Relaxed structures: P-62m SrP(10-10) on Fm-3m AgCl(100)

2 cells of SrP(10-10) on 6 of AgCl(100), with [1-210] along [011]; the film is strained by −3.2% and −3.4% in the plane and +2.7% along its normal. The learned potential PET-MAD placed the film on the substrate, for up to three pairs of terminations. DFT then relaxed up to 6 Å on each side of the interface, with the rest of the substrate held and the rest of the film rigid, and the same atoms of each slab alone.

The interface (48 Ag, 48 Cl, 48 P and 48 Sr atoms), relaxed in r2SCAN+rVV10:
192
Lattice="7.7811 0 0 0 11.6717 0 0 0 64" pbc="T T F"
Cl 0.009 0.025 7.725
Cl 3.9 0.025 7.725
Cl 0.009 3.916 7.725
Cl 3.9 3.916 7.725
Cl 0.009 7.806 7.725
Cl 3.9 7.806 7.725
Ag 1.954 1.965 7.935
Ag 5.845 1.965 7.935
Ag 1.954 5.856 7.935
Ag 5.845 5.856 7.935
Ag 1.954 9.746 7.935
Ag 5.845 9.746 7.935
Ag 0.022 0.02 10.505
Ag 3.913 0.02 10.505
Ag 0.022 3.911 10.505
Ag 3.913 3.911 10.505
Ag 0.022 7.801 10.505
Ag 3.913 7.801 10.505
Cl 1.968 1.969 10.633
Cl 5.858 1.969 10.633
Cl 1.968 5.86 10.633
Cl 5.858 5.86 10.633
Cl 1.968 9.75 10.633
Cl 5.858 9.75 10.633
Cl 0 0 13.353
Cl 3.891 0 13.353
Ag 1.945 1.945 13.353
Ag 5.836 1.945 13.353
Cl 0 3.891 13.353
Cl 3.891 3.891 13.353
Ag 1.945 5.836 13.353
Ag 5.836 5.836 13.353
Cl 0 7.781 13.353
Cl 3.891 7.781 13.353
Ag 1.945 9.726 13.353
Ag 5.836 9.726 13.353
Ag 0 0 16.104
Ag 3.891 0 16.104
Cl 1.945 1.945 16.104
Cl 5.836 1.945 16.104
Ag 0 3.891 16.104
Ag 3.891 3.891 16.104
Cl 1.945 5.836 16.104
Cl 5.836 5.836 16.104
Ag 0 7.781 16.104
Ag 3.891 7.781 16.104
Cl 1.945 9.726 16.104
Cl 5.836 9.726 16.104
Cl 0 0 18.855
Cl 3.891 0 18.855
Ag 1.945 1.945 18.855
Ag 5.836 1.945 18.855
Cl 0 3.891 18.855
Cl 3.891 3.891 18.855
Ag 1.945 5.836 18.855
Ag 5.836 5.836 18.855
Cl 0 7.781 18.855
Cl 3.891 7.781 18.855
Ag 1.945 9.726 18.855
Ag 5.836 9.726 18.855
Ag 0 0 21.606
Ag 3.891 0 21.606
Cl 1.945 1.945 21.606
Cl 5.836 1.945 21.606
Ag 0 3.891 21.606
Ag 3.891 3.891 21.606
Cl 1.945 5.836 21.606
Cl 5.836 5.836 21.606
Ag 0 7.781 21.606
Ag 3.891 7.781 21.606
Cl 1.945 9.726 21.606
Cl 5.836 9.726 21.606
Cl 4.169 0.105 24.199
Ag 6.313 5.474 24.163
Cl 0.244 11.594 24.192
Cl 4.129 3.761 24.297
Cl 4.267 7.982 24.262
Ag 6.457 9.509 24.289
Ag 2.149 9.715 24.303
Ag 2.467 5.75 24.384
Ag 6.18 2.019 24.555
Cl 0.446 7.469 24.814
Ag 2.244 1.731 24.921
Cl 0.554 3.753 24.854
Ag 4.727 10.645 26.352
Cl 5.584 5.878 26.643
Ag 3.225 7.43 26.625
Cl 2.096 9.925 26.95
Cl 6.621 0.776 26.957
Ag 0.368 4.452 27.327
Cl 3.425 1.761 27.514
Ag 0.157 7.498 27.504
Ag 5.614 3.14 27.974
Cl 5.129 9.068 28.263
Cl 2.802 5.886 28.648
Ag 1.028 0.104 28.719
P 7.366 3.854 29.541
Sr 5.56 0.145 29.65
Sr 5.468 6.144 29.618
Sr 2.799 3.192 29.912
P 0.126 7.809 29.935
Sr 2.798 8.895 29.934
P 0.256 1.897 30.243
P 0.117 10.007 30.201
P 4.017 1.302 32.148
P 3.961 4.903 32.208
Sr 1.154 6.02 32.201
P 3.96 7.129 32.212
P 4.016 10.737 32.183
Sr 1.226 0.137 32.333
Sr 6.348 3.084 32.294
Sr 6.34 8.906 32.321
Sr 2.823 3.09 34.397
Sr 2.822 8.932 34.41
P 0.099 1.932 34.628
P 0.052 4.231 34.625
P 0.099 7.768 34.628
P 0.052 10.066 34.625
Sr 5.342 0.171 34.805
Sr 5.342 6.007 34.805
Sr 1.452 0.17 36.825
Sr 1.452 6.006 36.825
P 3.99 1.93 37.005
P 3.944 4.228 37.008
P 3.99 7.766 37.005
P 3.944 10.064 37.008
Sr 6.715 3.094 37.2
Sr 6.715 8.93 37.2
Sr 5.054 0.144 39.398
P 0.063 1.288 39.399
Sr 2.525 3.057 39.399
P 0.139 4.884 39.398
Sr 5.054 5.98 39.398
P 0.063 7.123 39.399
Sr 2.525 8.893 39.399
P 0.139 10.72 39.398
Sr 6.714 3.092 41.599
Sr 6.714 8.928 41.599
P 3.99 1.932 41.792
P 3.943 4.231 41.789
P 3.99 7.768 41.792
P 3.943 10.066 41.789
Sr 1.452 0.171 41.97
Sr 1.452 6.007 41.97
Sr 5.343 0.17 43.989
Sr 5.343 6.006 43.989
P 0.1 1.93 44.169
P 0.053 4.228 44.173
P 0.1 7.766 44.169
P 0.053 10.064 44.173
Sr 2.824 3.094 44.365
Sr 2.824 8.93 44.365
Sr 1.163 0.144 46.563
P 3.954 1.288 46.563
Sr 6.416 3.057 46.563
P 4.03 4.884 46.563
Sr 1.163 5.98 46.563
P 3.954 7.123 46.563
Sr 6.416 8.893 46.563
P 4.03 10.72 46.563
Sr 2.824 3.092 48.763
Sr 2.824 8.928 48.763
P 0.099 1.932 48.957
P 0.052 4.231 48.954
P 0.099 7.768 48.957
P 0.052 10.066 48.954
Sr 5.342 0.171 49.134
Sr 5.342 6.007 49.134
Sr 1.452 0.17 51.154
Sr 1.452 6.006 51.154
P 3.99 1.93 51.334
P 3.944 4.228 51.337
P 3.99 7.766 51.334
P 3.944 10.064 51.337
Sr 6.715 3.094 51.529
Sr 6.715 8.93 51.529
Sr 5.04 0.163 53.73
Sr 2.508 3.079 53.672
Sr 5.04 5.998 53.73
Sr 2.508 8.915 53.672
P 0.095 1.287 53.796
P 0.095 4.882 53.796
P 0.095 7.123 53.796
P 0.095 10.717 53.796
Sr 6.6 3.083 55.928
Sr 6.6 8.919 55.928
P 3.963 1.965 56.01
P 3.96 4.187 56.018
P 3.963 7.801 56.01
P 3.96 10.023 56.018
Sr 1.741 0.16 56.218
Sr 1.741 5.996 56.218

The strained slab of P-62m SrP(10-10) alone (48 P and 48 Sr atoms), relaxed in r2SCAN+rVV10:
96
Lattice="7.7811 0 0 0 11.6717 0 0 0 40.32" pbc="T T F"
Sr 5.652 0.189 6.939
Sr 5.652 6.027 6.939
P 0.091 1.982 7.106
P 0.083 4.224 7.098
P 0.091 7.818 7.107
P 0.084 10.06 7.098
Sr 2.707 3.11 7.268
Sr 2.708 8.946 7.268
P 4.01 1.309 9.343
P 4.009 4.912 9.343
P 4.01 7.145 9.344
P 4.009 10.748 9.343
Sr 1.161 0.189 9.4
Sr 1.161 6.025 9.4
Sr 6.428 3.105 9.457
Sr 6.428 8.941 9.458
Sr 2.847 3.117 11.599
Sr 2.847 8.953 11.599
P 0.128 1.959 11.81
P 0.082 4.258 11.807
P 0.128 7.795 11.81
P 0.082 10.093 11.807
Sr 5.372 0.198 11.988
Sr 5.372 6.034 11.988
Sr 1.481 0.197 14.007
Sr 1.481 6.033 14.007
P 4.02 1.957 14.187
P 3.973 4.255 14.191
P 4.02 7.793 14.187
P 3.973 10.091 14.191
Sr 6.744 3.121 14.383
Sr 6.744 8.957 14.383
Sr 5.083 0.172 16.581
P 0.092 1.315 16.581
Sr 2.555 3.084 16.581
P 0.168 4.911 16.581
Sr 5.083 6.007 16.581
P 0.092 7.151 16.581
Sr 2.555 8.92 16.581
P 0.168 10.747 16.581
Sr 6.743 3.12 18.781
Sr 6.743 8.956 18.781
P 4.019 1.959 18.975
P 3.972 4.258 18.972
P 4.019 7.795 18.975
P 3.972 10.093 18.972
Sr 1.481 0.198 19.152
Sr 1.481 6.034 19.152
Sr 5.372 0.197 21.171
Sr 5.372 6.033 21.171
P 0.129 1.957 21.352
P 0.083 4.255 21.355
P 0.129 7.793 21.352
P 0.083 10.091 21.355
Sr 2.853 3.121 21.547
Sr 2.853 8.957 21.547
Sr 1.193 0.172 23.745
P 3.983 1.315 23.746
Sr 6.445 3.084 23.746
P 4.059 4.911 23.745
Sr 1.193 6.007 23.745
P 3.983 7.151 23.746
Sr 6.445 8.92 23.746
P 4.059 10.747 23.745
Sr 2.853 3.12 25.946
Sr 2.853 8.956 25.946
P 0.128 1.959 26.139
P 0.082 4.258 26.136
P 0.128 7.795 26.139
P 0.082 10.093 26.136
Sr 5.372 0.198 26.317
Sr 5.372 6.034 26.317
Sr 1.481 0.197 28.336
Sr 1.481 6.033 28.336
P 4.02 1.957 28.516
P 3.973 4.255 28.52
P 4.02 7.793 28.516
P 3.973 10.091 28.52
Sr 6.744 3.121 28.712
Sr 6.744 8.957 28.712
Sr 5.07 0.19 30.912
Sr 2.538 3.106 30.855
Sr 5.07 6.026 30.912
Sr 2.538 8.942 30.855
P 0.124 1.314 30.978
P 0.124 4.909 30.978
P 0.124 7.15 30.978
P 0.124 10.745 30.978
Sr 6.63 3.11 33.11
Sr 6.63 8.946 33.11
P 3.992 1.992 33.193
P 3.989 4.214 33.2
P 3.992 7.828 33.193
P 3.989 10.05 33.2
Sr 1.77 0.188 33.4
Sr 1.77 6.023 33.4
